Relaxed crystal structures

AgSbS2 (Pnma), relaxed in HSE06+D3:
{"group": "Pnma", "cell": {"a": 6.05, "b": 3.801, "c": 15.417}, "sites": [["Ag", "4c", 0.2527, 0.25, 0.181], ["Sb", "4c", 0.2681, 0.25, 0.9464], ["S", "4c", 0.1704, 0.25, 0.3384], ["S", "4c", 0.3722, 0.25, 0.5795]]}

CuAsS2 (Pnma), relaxed in HSE06+D3:
{"group": "Pnma", "cell": {"a": 5.798, "b": 3.555, "c": 14.006}, "sites": [["Cu", "4c", 0.2564, 0.25, 0.1756], ["As", "4c", 0.2571, 0.25, 0.9359], ["S", "4c", 0.1454, 0.25, 0.3305], ["S", "4c", 0.3786, 0.25, 0.5905]]}

CuAsSe2 (Pnma), relaxed in HSE06+D3:
{"group": "Pnma", "cell": {"a": 6.076, "b": 3.761, "c": 14.53}, "sites": [["Cu", "4c", 0.2551, 0.25, 0.1742], ["As", "4c", 0.2577, 0.25, 0.9389], ["Se", "4c", 0.1448, 0.25, 0.3314], ["Se", "4c", 0.3717, 0.25, 0.5886]]}

AgAsS2 (Pnma), relaxed in HSE06+D3:
{"group": "Pnma", "cell": {"a": 5.98, "b": 3.603, "c": 15.206}, "sites": [["Ag", "4c", 0.2638, 0.25, 0.1855], ["As", "4c", 0.2411, 0.25, 0.9434], ["S", "4c", 0.181, 0.25, 0.3443], ["S", "4c", 0.3722, 0.25, 0.5778]]}

CuAsS2 (Pnma), relaxed in r2SCAN:
{"group": "Pnma", "cell": {"a": 5.93, "b": 3.608, "c": 14.584}, "sites": [["Cu", "4c", 0.2594, 0.25, 0.1768], ["As", "4c", 0.2454, 0.25, 0.925], ["S", "4c", 0.1393, 0.25, 0.3245], ["S", "4c", 0.3766, 0.25, 0.5991]]}
